Relaxed crystal structures

BaSi2 (P-3m1), relaxed in r2SCAN+rVV10:
{"group": "P-3m1", "cell": {"a": 4.047, "c": 5.335}, "sites": [["Ba", "1a", 0, 0, 0], ["Si", "2d", "1/3", "2/3", 0.4371]]}

LaHg2 (P6/mmm), relaxed in r2SCAN+rVV10:
{"group": "P6/mmm", "cell": {"a": 5.006, "c": 3.569}, "sites": [["La", "1a", 0, 0, 0], ["Hg", "2d", "1/3", "2/3", 0.5]]}

Ti2Re (P-3m1), relaxed in r2SCAN+rVV10:
{"group": "P-3m1", "cell": {"a": 4.363, "c": 2.815}, "sites": [["Ti", "2d", "1/3", "2/3", 0.2971], ["Re", "1a", 0, 0, 0]]}

CaSi2 (P-3m1), relaxed in r2SCAN+rVV10:
{"group": "P-3m1", "cell": {"a": 3.878, "c": 4.889}, "sites": [["Ca", "1a", 0, 0, 0], ["Si", "2d", "1/3", "2/3", 0.4147]]}

SrSi2 (P-3m1), relaxed in r2SCAN+rVV10:
{"group": "P-3m1", "cell": {"a": 3.971, "c": 5.105}, "sites": [["Sr", "1a", 0, 0, 0], ["Si", "2d", "1/3", "2/3", 0.4242]]}
